Relaxed surfaces of Sr2TaO4 (I4/mmm)

Miller indices refer to the conventional cell with roughly a = 4.1 Å, c = 12.7 Å. A slab's termination, or an adsorbate's site, needn't be the most stable one. Unless it was free, the lattice is the bulk crystal's, which may come from another functional.

A (001) slab (16 O, 8 Sr and 4 Ta atoms), relaxed in r2SCAN:
28
Lattice="4.0049 0 0 0 8.0098 0 0 0 25.891" pbc="T T F"
Sr 2.143 3.996 6.953
Sr 0.141 8.007 7.844
O 2.143 1.685 7.878
O 2.143 6.318 7.869
O 2.143 3.998 9.62
Ta 2.143 1.998 9.783
Ta 2.143 5.998 9.772
O 0.141 1.94 9.899
O 0.141 6.054 9.882
O 2.143 8.004 10.046
Sr 0.141 4.022 11.587
Sr 0.141 7.97 11.638
O 2.143 2.145 11.823
O 2.143 5.866 11.811
O 0.141 4.131 14.073
O 0.141 7.852 14.061
Sr 2.143 2.027 14.246
Sr 2.143 5.976 14.298
O 0.141 1.993 15.839
O 2.143 0.048 15.986
O 2.143 3.943 16.002
Ta 0.141 3.999 16.112
Ta 0.141 8 16.102
O 0.141 5.999 16.265
O 0.141 0.303 18.007
Sr 2.143 1.99 18.041
O 0.141 3.679 18.015
Sr 0.141 6.001 18.931
